Relaxed structures from a DFT study of a regular O atom near the interface of amorphous HfO2 on amorphous In3GaZn2O8

They can include metastable forms and reference structures, such as a clean host or a free molecule. Learned potentials proposed many of the starting structures, and made any amorphous part.

A reaction's end (Ga10HHf40In30O160Zn20, charge +1), relaxed in r2SCAN:
261
Lattice="11 0 0 0 11 0 0 0 26.6804" pbc="T T T"
In 1.741 9.235 0.214
O 4.369 5.755 0.335
O 5.048 0.029 0.517
Ga 0.812 4.101 0.741
O 3.489 8.277 0.719
In 9.622 1.85 0.926
O 10.416 5.383 0.911
Zn 5.043 1.89 1.078
O 0.436 7.75 1.065
O 7.048 5.374 1.419
Zn 6.857 7.419 1.46
O 7.429 9.655 1.458
O 8.89 7.462 1.579
In 9.634 9.563 1.702
O 0.701 10.207 1.847
In 1.896 0.951 1.921
O 0.591 2.61 1.919
O 1.913 5.085 1.956
In 4.825 9.54 1.969
In 3.648 6.54 2.096
Zn 7.184 0.454 2.188
Zn 5.869 4.167 2.346
H 9.494 7.187 2.303
O 3.559 2.17 2.416
In 8.85 5.08 2.397
Ga 0.765 6.49 2.401
O 9.203 0.469 2.489
O 6.447 2.344 2.45
O 9.154 3.101 2.823
O 5.364 7.645 2.775
O 3.091 10.427 2.934
Zn 3.014 3.82 3.267
O 2.112 7.385 3.297
O 4.583 5.043 3.425
O 10.333 6.214 3.499
O 5.763 10.77 3.504
In 1.479 9.289 3.704
O 10.2 9.118 3.841
Zn 4.189 0.868 3.854
Zn 7.651 2.4 3.992
In 0.021 3.205 4.017
O 7.864 5.626 4.24
O 0.684 1.163 4.274
In 9.875 0.101 4.548
O 1.818 4.016 4.723
In 5.723 6.575 4.676
In 9.154 7.449 4.756
O 7.207 8.121 4.866
O 7.954 0.69 4.972
In 6.577 9.978 5.306
O 3.453 1.353 5.507
O 9.819 3.713 5.609
O 7.051 3.097 5.711
O 3.793 6.92 5.661
O 1.804 9.351 5.759
Ga 8.076 4.654 5.861
In 2.585 5.256 6.223
In 1.514 1.031 6.265
O 4.692 9.727 6.292
O 6.303 5.526 6.37
O 10.593 0.011 6.54
Ga 3.313 8.481 6.51
O 9.873 7.951 6.6
Ga 4.239 0.423 6.918
Zn 5.489 3.599 6.894
In 7.598 1.416 7.017
Zn 0.308 9.158 7.027
O 7.402 10.338 7.203
O 5.536 1.585 7.423
O 8.815 5.306 7.448
O 3.813 4.254 7.506
O 0.99 5.534 7.467
In 10.577 3.968 7.667
O 2.721 0.267 7.916
O 0.842 2.228 7.91
Ga 9.132 7.032 7.977
O 9.078 2.342 8.072
Zn 6.324 6.071 8.185
O 2.794 8.1 8.237
In 10.29 0.583 8.583
O 6.318 4.091 8.807
O 7.521 7.541 8.763
O 0.482 9.773 8.882
Zn 1.461 6.716 8.976
In 7.007 9.653 9.099
O 10.416 7.021 9.298
Zn 5.402 1.306 9.444
Zn 2.111 1.933 9.361
In 2.624 9.778 9.546
In 4.293 4.462 9.572
O 4.965 10.372 9.595
O 7.282 1.219 9.671
O 9.031 10.029 9.73
In 8.01 3.377 9.753
O 10.043 4.244 9.799
O 5.251 6.435 9.836
O 3.968 2.44 9.881
O 2.629 5.648 10.239
Ga 10.499 8.802 10.27
O 10.413 1.2 10.532
O 2.302 0.452 10.745
O 1.342 8.03 10.711
Ga 9.8 5.908 10.793
In 6.998 7.057 11.017
In 3.742 7.188 11.134
In 8.499 0.569 11.246
O 1.641 2.959 11.191
O 8.002 5.258 11.169
O 6.642 9.089 11.177
O 9.161 7.662 11.338
In 10.592 3.032 11.596
O 3.542 9.156 11.609
Ga 5.147 10.125 11.573
O 8.478 2.692 11.766
Zn 0.754 0.388 11.855
In 3.553 1.917 11.931
O 4.053 4.078 12.082
In 2.022 4.785 12.114
O 10.799 9.694 12.082
O 5.436 0.893 12.218
O 10.863 5.238 12.188
O 5.39 6.763 12.551
In 1.342 8.354 12.796
Zn 8.053 4.213 12.909
O 8.062 10.704 13.043
In 9.126 8.802 13.108
O 10.816 1.516 13.161
O 2.587 6.596 13.189
Ga 4.982 5.098 13.263
O 2.61 0.999 13.575
O 5.21 9.861 13.679
O 6.398 4.095 13.798
O 10.71 7.509 13.882
O 1.232 3.936 13.968
Zn 5.871 8.051 13.99
O 7.721 7.696 14.068
Hf 6.365 0.428 14.218
Zn 3.383 10.371 14.337
O 9.197 4.602 14.419
Hf 10.976 5.596 14.387
Zn 9.779 0.728 14.681
Hf 1.185 2.037 14.694
O 2.242 8.773 14.686
O 4.317 5.297 15.002
O 5.202 1.937 15.092
O 8.082 0.442 15.4
Hf 3.147 6.992 15.35
O 0.485 10.951 15.383
Zn 8.291 6.713 15.564
O 10.434 2.433 15.674
O 4.903 7.981 15.678
Hf 5.822 3.902 15.77
O 1.493 5.924 15.841
O 2.469 2.383 16.231
O 5.861 10.77 16.181
O 10.003 5.96 16.268
O 3.121 10.725 16.293
O 7.486 2.81 16.383
Hf 9.256 3.87 16.436
O 6.954 5.455 16.387
Hf 1.367 9.745 16.662
Hf 4.345 1.212 16.844
O 7.652 7.951 17.046
Hf 5.826 8.945 17.2
Hf 7.799 0.925 17.322
O 2.527 7.832 17.302
O 4.663 3.42 17.351
O 10.815 8.298 17.371
O 0.147 4.12 17.6
Hf 0.653 6.427 17.66
O 9.497 10.692 17.658
Hf 2.029 3.323 17.912
O 8.629 4.65 18.23
O 5.951 1.284 18.315
O 9.25 2.084 18.255
Hf 9.053 8.816 18.326
Hf 7.08 6.028 18.35
O 5.316 7.395 18.428
O 4.503 9.91 18.531
O 7.24 10.037 18.52
O 1.303 10.673 18.476
O 3.372 1.889 18.677
O 2.201 5.191 18.721
O 0.904 2.14 19.128
Hf 10.496 0.568 19.228
Hf 3.598 8.151 19.331
Hf 5.245 3.007 19.431
Hf 10.059 3.681 19.433
O 5.989 4.827 19.365
O 10.689 5.876 19.51
O 8.358 7.195 19.487
O 1.483 7.721 19.732
O 10.021 9.488 19.998
Hf 5.924 10.72 20.034
Hf 2.518 0.669 20.079
O 6.835 2.438 20.5
Hf 1.54 5.782 20.631
O 4.532 1.049 20.729
O 9.836 1.944 20.714
O 3.632 6.606 20.657
O 2.74 9.7 20.723
O 8.741 4.506 20.755
O 5.128 9.066 20.928
O 0.657 0.186 21.006
O 0.506 3.994 21.038
O 4.294 3.696 21.135
Hf 9.31 6.359 21.131
Hf 0.719 9.077 21.178
O 7.369 10.698 21.375
O 2.317 1.927 21.711
O 0.117 6.983 21.89
Hf 7.491 3.483 21.98
Hf 0.34 2.149 22.064
O 8.041 7.627 22.084
Hf 4.416 5.498 22.191
O 6.428 5.212 22.376
O 2.282 5.625 22.528
Hf 4.158 2.16 22.642
Hf 3.929 9.14 22.568
Hf 8.219 9.543 22.641
O 1.983 8.562 22.811
O 10.233 9.415 22.786
O 4.195 0.04 23.117
O 8.872 5.391 23.104
O 6.198 2.365 23.263
O 8.895 2.623 23.284
O 4.815 7.372 23.279
O 4.056 4.067 23.622
O 0.633 0.675 23.725
O 0.444 3.246 23.811
Hf 7.269 6.604 23.787
Hf 1.382 6.863 23.793
O 7.273 8.668 24.248
O 8.622 10.932 24.248
Hf 9.735 4.196 24.522
O 3.232 1.861 24.57
Hf 7.53 1.715 24.677
Hf 10.519 10.263 24.663
O 6.138 0.196 24.927
O 10.964 5.894 24.888
O 3.745 9.203 24.865
O 5.777 5.8 24.994
O 2.82 6.301 25.056
Hf 4.132 0.126 25.246
O 0.586 8.498 25.205
Hf 1.188 1.906 25.263
O 8.075 3.506 25.523
O 8.41 6.316 25.504
Hf 3.865 4.324 25.59
Hf 4.504 7.385 25.574
Hf 7.288 9.88 26.045
O 10.837 0.58 26.196
O 10.618 3.134 26.2
O 9.308 9.153 26.201
O 2.174 3.521 26.298
Zn 6.799 4.726 26.286
Hf 10.087 7.108 26.285
O 5.314 3.195 26.388
O 2.38 0.309 26.489
O 6.066 8.281 26.551
O 7.927 0.952 26.651

A reaction's end (Ga10HHf40In30O160Zn20, charge +1), relaxed in r2SCAN:
261
Lattice="11 0 0 0 11 0 0 0 26.6804" pbc="T T T"
In 1.772 9.21 0.18
O 4.381 5.728 0.317
O 5.047 0.016 0.518
Ga 0.839 4.038 0.749
O 3.522 8.255 0.721
In 9.618 1.826 0.918
O 10.505 5.352 0.994
O 0.552 7.676 0.978
Zn 5.029 1.878 1.08
O 7.013 5.351 1.417
Zn 6.952 7.441 1.445
O 7.418 9.639 1.471
O 8.942 7.38 1.603
In 9.595 9.485 1.759
O 0.686 10.129 1.848
In 1.886 0.889 1.918
O 0.59 2.551 1.916
O 1.993 4.999 1.95
In 4.845 9.517 1.965
In 3.724 6.513 2.09
Zn 7.185 0.451 2.175
In 8.839 5.154 2.345
Ga 0.88 6.433 2.292
O 3.549 2.132 2.42
O 6.452 2.326 2.445
Zn 5.88 4.14 2.369
O 9.205 0.455 2.488
H 9.877 7.022 2.708
O 9.16 3.161 2.811
O 5.418 7.626 2.765
O 3.087 10.385 2.94
Zn 3.042 3.781 3.291
O 2.164 7.332 3.276
O 10.39 6.469 3.427
O 4.608 5.023 3.459
O 5.758 10.769 3.5
In 1.48 9.222 3.697
Zn 4.167 0.835 3.858
O 10.182 9.141 3.897
Zn 7.673 2.418 3.972
In 0.026 3.178 3.997
O 0.692 1.162 4.28
O 7.98 5.702 4.252
In 9.878 0.122 4.556
O 1.808 4.027 4.713
In 5.709 6.597 4.685
In 9.088 7.535 4.824
O 7.146 8.156 4.932
O 7.957 0.717 4.972
In 6.553 10.031 5.319
O 3.45 1.368 5.508
O 9.864 3.76 5.597
O 7.083 3.13 5.692
O 3.799 6.933 5.675
O 1.799 9.321 5.751
Ga 8.12 4.678 5.85
In 2.587 5.264 6.212
In 1.514 1.058 6.272
O 4.681 9.755 6.308
O 6.338 5.545 6.352
Ga 3.316 8.494 6.522
O 10.603 0.03 6.551
O 9.881 7.971 6.639
Ga 4.235 0.453 6.93
Zn 5.513 3.628 6.875
In 7.607 1.445 7.017
Zn 0.324 9.179 7.039
O 7.411 10.368 7.205
O 5.544 1.613 7.41
O 3.834 4.276 7.488
O 8.831 5.316 7.456
O 1.004 5.554 7.467
In 10.595 3.986 7.674
O 2.715 0.28 7.919
O 0.854 2.252 7.917
Ga 9.142 7.035 8.005
O 9.094 2.364 8.064
Zn 6.332 6.083 8.176
O 2.802 8.116 8.25
In 10.291 0.596 8.589
O 6.329 4.108 8.796
O 7.526 7.551 8.768
O 0.488 9.786 8.895
Zn 1.472 6.729 8.982
In 7.014 9.666 9.096
O 10.431 7.028 9.315
Zn 5.416 1.329 9.442
Zn 2.11 1.949 9.376
In 4.3 4.475 9.56
In 2.632 9.793 9.555
O 4.979 10.398 9.589
O 7.296 1.247 9.664
O 9.035 10.043 9.732
In 8.022 3.398 9.751
O 10.053 4.257 9.806
O 5.255 6.445 9.83
O 3.974 2.455 9.878
O 2.635 5.654 10.238
Ga 10.505 8.815 10.28
O 10.419 1.212 10.537
O 1.351 8.039 10.721
O 2.309 0.466 10.751
Ga 9.807 5.919 10.806
In 6.999 7.067 11.018
In 3.745 7.197 11.134
In 8.501 0.585 11.248
O 1.645 2.969 11.194
O 8.007 5.27 11.171
O 6.646 9.099 11.171
O 9.164 7.675 11.341
In 10.597 3.042 11.606
O 3.556 9.168 11.596
Ga 5.156 10.139 11.57
O 8.483 2.706 11.766
Zn 0.761 0.397 11.863
In 3.562 1.929 11.934
O 4.057 4.086 12.085
In 2.028 4.794 12.119
O 10.803 9.703 12.087
O 5.445 0.905 12.215
O 10.87 5.248 12.196
O 5.393 6.771 12.548
In 1.339 8.357 12.804
Zn 8.053 4.221 12.911
O 8.062 10.712 13.039
In 9.126 8.812 13.113
O 10.815 1.522 13.164
O 2.593 6.603 13.19
Ga 4.985 5.107 13.265
O 2.612 1.004 13.573
O 5.211 9.869 13.675
O 6.398 4.099 13.797
O 10.708 7.515 13.887
O 1.232 3.94 13.969
Zn 5.872 8.06 13.988
O 7.722 7.7 14.065
Hf 6.367 0.433 14.221
Zn 3.384 10.377 14.338
O 9.2 4.605 14.419
Hf 10.977 5.601 14.394
Zn 9.782 0.731 14.687
Hf 1.187 2.042 14.697
O 2.245 8.777 14.687
O 4.319 5.302 15.003
O 5.2 1.939 15.09
O 8.084 0.436 15.4
Hf 3.149 6.995 15.354
O 0.487 10.953 15.38
Zn 8.291 6.716 15.564
O 10.435 2.435 15.675
O 4.904 7.987 15.675
Hf 5.822 3.902 15.77
O 1.494 5.927 15.844
O 2.469 2.387 16.232
O 5.861 10.772 16.18
O 10.003 5.962 16.27
O 3.12 10.727 16.292
O 7.486 2.806 16.378
Hf 9.253 3.872 16.435
O 6.958 5.453 16.384
Hf 1.367 9.746 16.663
Hf 4.344 1.214 16.845
O 7.65 7.952 17.043
Hf 5.824 8.946 17.202
Hf 7.796 0.922 17.323
O 2.528 7.834 17.302
O 4.665 3.418 17.35
O 10.816 8.298 17.371
O 0.145 4.119 17.599
Hf 0.655 6.427 17.666
O 9.494 10.689 17.656
Hf 2.025 3.322 17.916
O 8.627 4.648 18.227
O 5.947 1.28 18.314
O 9.245 2.081 18.256
Hf 7.078 6.026 18.349
Hf 9.053 8.813 18.324
O 5.315 7.39 18.424
O 4.5 9.906 18.53
O 7.238 10.036 18.522
O 1.3 10.674 18.473
O 3.368 1.888 18.677
O 2.2 5.188 18.724
O 0.897 2.138 19.128
Hf 10.491 0.564 19.229
Hf 3.599 8.146 19.336
Hf 5.243 3.003 19.432
Hf 10.056 3.677 19.431
O 5.992 4.821 19.365
O 10.686 5.871 19.509
O 8.357 7.192 19.482
O 1.482 7.714 19.731
O 10.018 9.484 19.996
Hf 5.92 10.715 20.036
Hf 2.512 0.664 20.078
O 6.829 2.42 20.499
Hf 1.538 5.778 20.639
O 4.524 1.04 20.729
O 9.829 1.941 20.715
O 8.732 4.497 20.748
O 3.631 6.6 20.662
O 2.733 9.696 20.722
O 5.118 9.054 20.919
O 0.651 0.181 21.002
O 0.502 3.991 21.038
O 4.291 3.69 21.134
Hf 9.308 6.349 21.127
Hf 0.715 9.07 21.181
O 7.358 10.683 21.383
O 2.311 1.921 21.709
O 0.111 6.974 21.891
Hf 7.492 3.465 21.978
Hf 0.332 2.147 22.065
O 8.033 7.61 22.079
Hf 4.414 5.49 22.196
O 6.43 5.194 22.38
O 2.278 5.621 22.534
Hf 4.154 2.144 22.636
Hf 3.921 9.124 22.565
Hf 8.218 9.524 22.642
O 1.979 8.545 22.807
O 10.227 9.41 22.779
O 4.198 0.021 23.113
O 8.884 5.38 23.093
O 6.192 2.349 23.261
O 8.884 2.615 23.292
O 4.817 7.367 23.279
O 4.051 4.049 23.616
O 0.623 0.663 23.714
O 0.429 3.241 23.815
Hf 7.283 6.576 23.789
Hf 1.366 6.851 23.811
O 7.304 8.634 24.259
O 8.614 10.912 24.255
Hf 9.72 4.204 24.544
O 3.221 1.834 24.557
Hf 7.522 1.7 24.677
Hf 10.516 10.251 24.663
O 6.138 0.167 24.922
O 10.963 5.884 24.928
O 3.73 9.189 24.873
O 5.78 5.781 24.981
O 2.822 6.294 25.055
Hf 4.133 0.112 25.244
Hf 1.179 1.895 25.248
O 0.577 8.501 25.183
O 8.07 3.477 25.54
O 8.428 6.228 25.507
Hf 3.863 4.305 25.581
Hf 4.515 7.369 25.569
Hf 7.295 9.864 26.043
O 10.839 0.575 26.188
O 10.613 3.128 26.209
O 9.311 9.137 26.218
O 2.182 3.486 26.285
Zn 6.781 4.698 26.286
Hf 10.06 7.111 26.335
O 5.304 3.156 26.364
O 2.381 0.286 26.494
O 6.079 8.265 26.541
O 7.919 0.929 26.657

A reaction's end (Ga10HHf40In30O160Zn20, charge +1), relaxed in r2SCAN:
261
Lattice="11 0 0 0 11 0 0 0 26.6804" pbc="T T T"
O 4.343 5.764 0.324
In 1.684 9.283 0.29
O 5.07 0.049 0.507
Ga 0.766 4.125 0.744
O 3.402 8.249 0.696
O 10.399 5.506 0.927
In 9.613 1.844 0.951
Zn 5.144 1.923 1.12
Zn 6.647 7.089 1.21
O 0.12 7.888 1.211
O 7.014 5.193 1.345
O 7.448 9.778 1.458
In 9.616 9.46 1.792
In 1.932 0.987 1.944
O 0.596 2.624 1.9
In 4.91 9.492 1.904
O 0.723 10.272 1.898
O 1.82 5.114 1.978
In 3.572 6.506 2.095
O 8.458 7.475 2.233
Zn 7.241 0.436 2.425
O 3.599 2.174 2.42
In 8.823 5.237 2.395
Ga 0.616 6.515 2.426
O 9.261 0.447 2.517
O 6.435 2.268 2.608
O 9.165 3.183 2.735
Zn 6.064 4.163 2.728
O 5.339 7.576 2.731
H 7.852 7.819 2.933
O 3.174 10.42 2.882
O 2.023 7.4 3.24
Zn 3.01 3.787 3.289
O 4.52 5.032 3.445
O 5.797 10.626 3.575
O 10.398 5.957 3.72
In 1.575 9.335 3.714
Zn 4.286 0.843 3.818
O 10.325 9.156 3.91
In 10.998 3.312 3.971
Zn 7.818 2.461 4.059
O 7.499 5.219 4.073
O 0.738 1.252 4.265
In 9.966 0.158 4.564
In 5.702 6.534 4.643
O 7.378 7.996 4.738
O 1.833 3.934 4.779
In 9.409 7.471 4.782
O 8.004 0.654 4.966
In 6.673 9.845 5.328
O 3.535 1.308 5.481
O 9.705 3.58 5.565
O 3.793 6.886 5.648
O 7 3.036 5.78
Ga 7.976 4.634 5.834
O 1.877 9.3 5.763
In 1.578 1.194 6.243
In 2.595 5.231 6.23
O 4.773 9.641 6.335
O 6.302 5.561 6.38
O 10.702 0.067 6.544
Ga 3.354 8.435 6.533
O 9.909 8.063 6.657
Ga 4.267 0.349 6.896
Zn 5.463 3.519 6.933
In 7.607 1.365 7.011
Zn 0.407 9.22 7.038
O 7.466 10.277 7.204
O 8.883 5.388 7.28
O 0.977 5.529 7.438
O 5.549 1.506 7.46
O 3.815 4.231 7.525
In 10.535 3.971 7.621
O 2.734 0.28 7.888
O 0.866 2.29 7.916
Ga 9.139 7.07 7.967
O 9.072 2.321 8.079
Zn 6.306 6.078 8.192
O 2.81 8.083 8.26
In 10.329 0.591 8.575
O 6.33 4.088 8.803
O 7.526 7.53 8.769
O 0.514 9.784 8.909
Zn 1.452 6.699 8.965
In 7.026 9.652 9.118
O 10.418 7.014 9.294
Zn 2.124 1.956 9.367
Zn 5.397 1.272 9.46
In 2.649 9.796 9.536
In 4.306 4.458 9.594
O 4.964 10.341 9.605
O 7.284 1.169 9.684
O 9.056 10.019 9.729
In 7.997 3.339 9.762
O 10.005 4.251 9.765
O 5.249 6.433 9.843
O 3.986 2.437 9.894
O 2.626 5.639 10.229
Ga 10.516 8.794 10.272
O 10.427 1.204 10.525
O 2.312 0.463 10.739
O 1.34 8.006 10.723
Ga 9.783 5.902 10.782
In 6.992 7.051 11.034
In 3.72 7.196 11.118
O 1.641 2.965 11.187
O 7.989 5.25 11.178
O 6.653 9.087 11.191
In 8.529 0.548 11.252
O 9.161 7.655 11.334
In 10.591 3.037 11.583
O 3.534 9.161 11.616
Ga 5.149 10.113 11.588
O 8.478 2.679 11.766
Zn 0.766 0.388 11.853
In 3.557 1.918 11.938
O 4.051 4.082 12.078
In 2.016 4.79 12.112
O 10.8 9.695 12.082
O 5.436 0.889 12.221
O 10.85 5.224 12.175
O 5.371 6.773 12.548
In 1.336 8.353 12.8
Zn 8.047 4.204 12.91
In 9.122 8.791 13.104
O 8.073 10.698 13.052
O 10.812 1.517 13.151
O 2.576 6.593 13.192
Ga 4.973 5.107 13.261
O 2.603 0.992 13.57
O 5.209 9.858 13.681
O 6.389 4.104 13.796
O 10.702 7.502 13.878
O 1.226 3.936 13.961
Zn 5.863 8.047 13.998
O 7.713 7.682 14.059
Hf 6.36 0.433 14.218
Zn 3.379 10.367 14.336
O 9.191 4.592 14.42
Hf 10.966 5.589 14.383
Zn 9.773 0.726 14.672
Hf 1.176 2.037 14.688
O 2.234 8.773 14.687
O 4.306 5.301 14.999
O 5.195 1.941 15.089
O 8.074 0.463 15.398
Hf 3.136 6.992 15.352
O 0.476 10.95 15.378
Zn 8.279 6.715 15.569
O 10.432 2.437 15.669
O 4.891 7.985 15.682
Hf 5.812 3.91 15.769
O 1.481 5.921 15.839
O 2.462 2.385 16.222
O 5.854 10.774 16.177
O 9.991 5.96 16.263
O 3.114 10.726 16.289
O 7.473 2.822 16.384
Hf 9.25 3.867 16.44
O 6.934 5.467 16.391
Hf 1.36 9.747 16.66
Hf 4.335 1.216 16.839
O 7.641 7.962 17.044
Hf 5.814 8.953 17.204
Hf 7.786 0.936 17.321
O 4.649 3.432 17.348
O 2.51 7.836 17.299
O 10.8 8.304 17.368
O 0.135 4.128 17.6
Hf 0.637 6.432 17.653
O 9.481 10.699 17.655
Hf 2.02 3.33 17.901
O 9.247 2.1 18.233
O 8.616 4.661 18.233
O 5.936 1.291 18.306
Hf 9.041 8.824 18.328
Hf 7.065 6.037 18.354
O 5.306 7.406 18.433
O 4.493 9.921 18.533
O 7.229 10.047 18.526
O 1.295 10.678 18.472
O 3.361 1.896 18.669
O 2.188 5.197 18.715
O 0.899 2.147 19.117
Hf 10.489 0.58 19.214
Hf 3.587 8.166 19.34
Hf 5.23 3.013 19.423
Hf 10.046 3.695 19.433
O 5.979 4.835 19.374
O 10.678 5.889 19.508
O 8.342 7.207 19.491
O 1.476 7.735 19.738
O 10.013 9.496 19.996
Hf 5.915 10.731 20.04
Hf 2.506 0.683 20.076
O 6.836 2.445 20.47
Hf 1.529 5.786 20.619
O 3.623 6.607 20.644
O 4.521 1.065 20.722
O 9.825 1.95 20.687
O 2.726 9.717 20.73
O 8.739 4.527 20.77
O 5.112 9.08 20.934
O 0.639 0.197 21.002
O 0.491 3.999 21.038
O 4.287 3.706 21.132
Hf 9.294 6.382 21.141
Hf 0.703 9.091 21.179
O 7.349 10.706 21.396
O 2.297 1.939 21.703
O 0.11 6.995 21.885
Hf 7.463 3.492 21.96
Hf 0.313 2.144 22.059
O 8.015 7.641 22.092
Hf 4.416 5.512 22.181
O 6.423 5.231 22.387
O 2.274 5.634 22.516
Hf 4.136 2.179 22.641
Hf 3.916 9.174 22.579
Hf 8.194 9.548 22.667
O 1.967 8.592 22.823
O 10.218 9.403 22.807
O 4.181 0.076 23.116
O 8.872 5.44 23.131
O 6.184 2.372 23.223
O 8.918 2.623 23.217
O 4.769 7.38 23.28
O 4.05 4.092 23.622
O 0.609 0.679 23.73
O 0.451 3.243 23.806
Hf 7.261 6.627 23.816
Hf 1.381 6.879 23.762
O 8.628 10.935 24.249
O 7.236 8.685 24.273
Hf 9.742 4.178 24.475
Hf 7.531 1.713 24.632
O 3.196 1.885 24.56
Hf 10.51 10.272 24.68
O 10.955 5.907 24.85
O 6.137 0.216 24.905
O 3.764 9.241 24.854
O 5.781 5.84 25.023
O 2.793 6.313 25.049
Hf 4.131 0.165 25.261
Hf 1.178 1.914 25.275
O 0.595 8.501 25.254
O 8.037 3.547 25.395
Hf 3.824 4.327 25.588
O 8.392 6.433 25.561
Hf 4.455 7.406 25.551
Hf 7.28 9.948 26.098
O 10.828 0.597 26.199
O 10.573 3.186 26.206
Hf 10.108 7.131 26.207
O 9.276 9.143 26.235
O 5.251 3.116 26.305
O 2.13 3.555 26.293
Zn 6.68 4.561 26.258
O 2.373 0.334 26.487
O 7.941 1.026 26.588
O 5.983 8.351 26.615
